Relaxed structures: Pm-3m SrHg(110) on Fm-3m TaN(100)

4 cells of SrHg(110) on 9 of TaN(100), with [1-1-2] along [011]; the film is strained by +2.1% and −3.8% in the plane and +1.0% along its normal. The learned potential PET-MAD placed the film on the substrate, for up to three pairs of terminations. DFT then relaxed up to 6 Å on each side of the interface, with the rest of the substrate held and the rest of the film rigid, and the same atoms of each slab alone.

The interface (20 Hg, 54 N, 20 Sr and 54 Ta atoms), relaxed in r2SCAN+rVV10:
148
Lattice="-9.3095 0 0 -3.1032 -9.3095 0 0 0 38.4" pbc="T T F"
N -9.587 -6.307 6.534
N -6.484 -6.307 6.534
N -3.381 -6.307 6.534
N -9.587 -3.204 6.534
N -6.484 -3.204 6.534
N -3.381 -3.204 6.534
N -6.484 -0.101 6.534
N -3.381 -0.101 6.534
N -0.277 -0.101 6.534
Ta -11.14 -7.862 6.895
Ta -8.037 -7.862 6.895
Ta -4.934 -7.862 6.895
Ta -8.037 -4.759 6.895
Ta -4.934 -4.759 6.895
Ta -1.831 -4.759 6.895
Ta -8.037 -1.655 6.895
Ta -4.934 -1.655 6.895
Ta -1.831 -1.655 6.895
Ta -9.547 -6.285 8.82
Ta -6.444 -6.285 8.82
Ta -3.341 -6.285 8.82
Ta -9.547 -3.182 8.82
Ta -6.444 -3.182 8.82
Ta -3.341 -3.182 8.82
Ta -6.444 -0.079 8.82
Ta -3.341 -0.079 8.82
Ta -0.238 -0.079 8.82
N -11.098 -7.833 9.071
N -7.995 -7.833 9.071
N -4.892 -7.833 9.071
N -7.995 -4.73 9.071
N -4.892 -4.73 9.071
N -1.789 -4.73 9.071
N -7.995 -1.627 9.071
N -4.892 -1.627 9.071
N -1.789 -1.627 9.071
N -9.61 -6.299 11.075
N -6.507 -6.299 11.075
N -3.404 -6.299 11.075
N -9.61 -3.196 11.075
N -6.507 -3.196 11.075
N -3.404 -3.196 11.075
N -6.507 -0.093 11.075
N -3.404 -0.093 11.075
N -0.301 -0.093 11.075
Ta -11.154 -7.848 11.286
Ta -8.05 -7.848 11.286
Ta -4.947 -7.848 11.286
Ta -8.05 -4.745 11.286
Ta -4.947 -4.745 11.286
Ta -1.844 -4.745 11.286
Ta -8.05 -1.641 11.286
Ta -4.947 -1.641 11.286
Ta -1.844 -1.641 11.286
Ta -3.106 -9.265 13.265
Ta -9.336 -9.155 13.267
Ta -6.294 -9.12 13.273
Ta -9.341 -6.105 13.254
Ta -6.207 -6.104 13.268
Ta -3.176 -6.045 13.279
Ta -3.086 -3.06 13.262
Ta -6.275 -2.98 13.273
Ta -9.351 -2.947 13.283
N -4.672 -1.451 13.425
N -4.652 -7.664 13.501
N -10.936 -7.632 13.487
N -7.811 -4.555 13.519
N -1.542 -4.566 13.539
N -4.718 -4.511 13.528
N -7.756 -1.428 13.544
N -1.645 -1.411 13.478
N -7.805 -7.594 13.577
N -6.398 -9.293 15.523
N -12.375 -9.219 15.495
N -9.417 -6.168 15.534
N -3.293 -6.135 15.535
N -6.396 -3.088 15.53
N -9.469 -2.998 15.539
N -3.063 -2.962 15.523
N -9.383 -9.264 15.551
N -6.257 -6.095 15.608
Ta -4.778 -1.646 15.573
Ta -4.76 -7.791 15.69
Ta -10.981 -7.639 15.712
Ta -4.747 -4.452 15.738
Ta -1.605 -1.312 15.694
Ta -7.84 -7.666 15.796
Ta -7.93 -4.605 15.752
Ta -1.677 -4.618 15.757
Ta -7.845 -1.501 15.776
Ta -9.313 -9.117 17.712
Ta -3.385 -9.121 17.725
Ta -6.286 -6.194 17.739
Ta -3.045 -6.034 17.747
Ta -3.3 -3.097 17.693
N -4.716 -1.422 17.66
Ta -6.364 -9.06 17.756
Ta -9.489 -5.885 17.789
Ta -9.221 -2.939 17.761
Ta -6.426 -2.889 17.767
N -1.708 -1.458 17.829
N -10.923 -7.657 17.921
N -4.692 -7.536 17.901
N -7.783 -4.572 18
N -4.825 -4.576 17.964
N -1.61 -4.335 18.022
N -7.862 -1.225 17.974
N -7.948 -7.505 18.064
Hg -4.847 -1.362 20.365
Hg -4.785 -8.297 20.544
Sr -1.75 -2.338 20.537
Hg -11.088 -6.035 20.616
Sr -4.863 -4.731 20.619
Hg -8.085 -3.759 20.618
Sr -7.929 -0.386 20.572
Sr -7.972 -7.298 20.67
Sr -3.318 -7.176 23.345
Sr -6.41 -2.528 23.336
Sr -3.315 -0.2 23.329
Hg -9.547 -8.346 23.412
Hg -6.418 -5.994 23.372
Sr -9.532 -4.859 23.365
Hg -3.297 -3.667 23.378
Hg -9.519 -1.349 23.423
Hg -4.861 -8.346 26.161
Sr -7.964 -7.182 26.161
Hg -11.068 -6.018 26.161
Sr -4.861 -4.855 26.161
Hg -7.964 -3.691 26.161
Sr -1.758 -2.527 26.161
Hg -4.861 -1.364 26.161
Sr -7.964 -0.2 26.161
Sr -3.306 -7.184 28.931
Sr -9.512 -4.857 28.931
Sr -6.409 -2.53 28.931
Sr -3.306 -0.202 28.931
Hg -9.511 -8.349 29.031
Hg -6.408 -6.022 29.031
Hg -3.305 -3.694 29.031
Hg -9.511 -1.367 29.031
Hg -4.863 -8.355 31.635
Hg -11.069 -6.028 31.635
Hg -7.966 -3.7 31.635
Hg -4.863 -1.373 31.635
Sr -7.962 -7.188 31.81
Sr -4.859 -4.861 31.81
Sr -1.755 -2.533 31.81
Sr -7.962 -0.206 31.81

The slab of Fm-3m TaN(100) alone (54 N and 54 Ta atoms), relaxed in r2SCAN+rVV10:
108
Lattice="-9.3095 0 0 -3.1032 -9.3095 0 0 0 25.6" pbc="T T F"
N -9.587 -6.307 7.027
N -6.484 -6.307 7.027
N -3.381 -6.307 7.027
N -9.587 -3.204 7.027
N -6.484 -3.204 7.027
N -3.381 -3.204 7.027
N -6.484 -0.101 7.027
N -3.381 -0.101 7.027
N -0.277 -0.101 7.027
Ta -11.14 -7.862 7.388
Ta -8.037 -7.862 7.388
Ta -4.934 -7.862 7.388
Ta -8.037 -4.759 7.388
Ta -4.934 -4.759 7.388
Ta -1.831 -4.759 7.388
Ta -8.037 -1.655 7.388
Ta -4.934 -1.655 7.388
Ta -1.831 -1.655 7.388
Ta -9.547 -6.285 9.313
Ta -6.444 -6.285 9.313
Ta -3.341 -6.285 9.313
Ta -9.547 -3.182 9.313
Ta -6.444 -3.182 9.313
Ta -3.341 -3.182 9.313
Ta -6.444 -0.079 9.313
Ta -3.341 -0.079 9.313
Ta -0.238 -0.079 9.313
N -11.098 -7.833 9.565
N -7.995 -7.833 9.565
N -4.892 -7.833 9.565
N -7.995 -4.73 9.565
N -4.892 -4.73 9.565
N -1.789 -4.73 9.565
N -7.995 -1.627 9.565
N -4.892 -1.627 9.565
N -1.789 -1.627 9.565
N -9.61 -6.299 11.568
N -6.507 -6.299 11.568
N -3.404 -6.299 11.568
N -9.61 -3.196 11.568
N -6.507 -3.196 11.568
N -3.404 -3.196 11.568
N -6.507 -0.093 11.568
N -3.404 -0.093 11.568
N -0.301 -0.093 11.568
Ta -11.154 -7.848 11.78
Ta -8.05 -7.848 11.78
Ta -4.947 -7.848 11.78
Ta -8.05 -4.745 11.78
Ta -4.947 -4.745 11.78
Ta -1.844 -4.745 11.78
Ta -8.05 -1.641 11.78
Ta -4.947 -1.641 11.78
Ta -1.844 -1.641 11.78
Ta -9.287 -9.22 13.747
Ta -6.19 -9.21 13.747
Ta -3.099 -9.209 13.746
Ta -9.304 -6.103 13.746
Ta -6.191 -6.113 13.748
Ta -3.081 -6.114 13.748
Ta -9.284 -3.014 13.748
Ta -6.196 -3 13.747
Ta -3.095 -3.005 13.748
N -10.847 -7.673 14.02
N -7.753 -7.662 14.019
N -4.646 -7.66 14.025
N -7.743 -4.567 14.025
N -4.647 -4.565 14.019
N -1.547 -4.553 14.022
N -7.754 -1.452 14.021
N -4.643 -1.458 14.027
N -1.541 -1.466 14.018
N -9.384 -9.288 16.009
N -6.284 -9.279 16.013
N -3.193 -9.289 16.01
N -9.398 -6.181 16.011
N -6.289 -6.189 16.009
N -3.174 -6.177 16.012
N -9.38 -3.076 16.011
N -6.289 -3.076 16.015
N -3.19 -3.088 16.01
Ta -10.942 -7.736 16.227
Ta -7.846 -7.725 16.227
Ta -4.726 -7.725 16.231
Ta -7.834 -4.631 16.23
Ta -4.743 -4.633 16.226
Ta -1.626 -4.616 16.23
Ta -7.838 -1.512 16.229
Ta -4.724 -1.526 16.23
Ta -1.639 -1.53 16.225
Ta -9.283 -9.21 18.147
Ta -6.186 -9.202 18.148
Ta -3.076 -9.203 18.147
Ta -9.283 -6.103 18.147
Ta -6.179 -6.101 18.147
Ta -3.081 -6.101 18.146
Ta -9.287 -3.002 18.147
Ta -6.187 -2.994 18.149
Ta -3.081 -2.992 18.147
N -10.85 -7.66 18.534
N -7.749 -7.661 18.536
N -4.643 -7.662 18.54
N -7.746 -4.558 18.54
N -4.646 -4.555 18.534
N -1.544 -4.558 18.537
N -7.751 -1.456 18.54
N -4.644 -1.454 18.545
N -1.542 -1.454 18.533

The strained slab of Pm-3m SrHg(110) alone (20 Hg and 20 Sr atoms), relaxed in r2SCAN+rVV10:
40
Lattice="-9.3095 0 0 -3.1032 -9.3095 0 0 0 25.6" pbc="T T F"
Sr -8.022 -7.338 7.139
Sr -4.917 -5.011 7.138
Sr -1.806 -2.691 7.143
Sr -8.021 -0.362 7.14
Hg -4.924 -8.514 7.322
Hg -11.133 -6.189 7.329
Hg -8.023 -3.858 7.328
Hg -4.903 -1.52 7.324
Hg -9.571 -8.504 9.924
Hg -6.463 -6.167 9.926
Hg -3.368 -3.849 9.928
Hg -9.569 -1.524 9.925
Sr -3.366 -7.344 10.042
Sr -9.568 -5.015 10.039
Sr -6.463 -2.682 10.039
Sr -3.362 -0.358 10.04
Hg -4.92 -8.499 12.813
Sr -8.023 -7.335 12.813
Hg -11.126 -6.172 12.813
Sr -4.92 -5.008 12.813
Hg -8.023 -3.844 12.813
Sr -1.817 -2.68 12.813
Hg -4.92 -1.517 12.813
Sr -8.023 -0.353 12.813
Sr -3.364 -7.337 15.583
Sr -9.571 -5.01 15.583
Sr -6.468 -2.683 15.583
Sr -3.364 -0.355 15.583
Hg -9.57 -8.502 15.683
Hg -6.467 -6.175 15.683
Hg -3.364 -3.847 15.683
Hg -9.57 -1.52 15.683
Hg -4.921 -8.508 18.287
Hg -11.128 -6.181 18.287
Hg -8.024 -3.853 18.287
Hg -4.921 -1.526 18.287
Sr -8.02 -7.341 18.462
Sr -4.917 -5.014 18.462
Sr -1.814 -2.686 18.462
Sr -8.02 -0.359 18.462
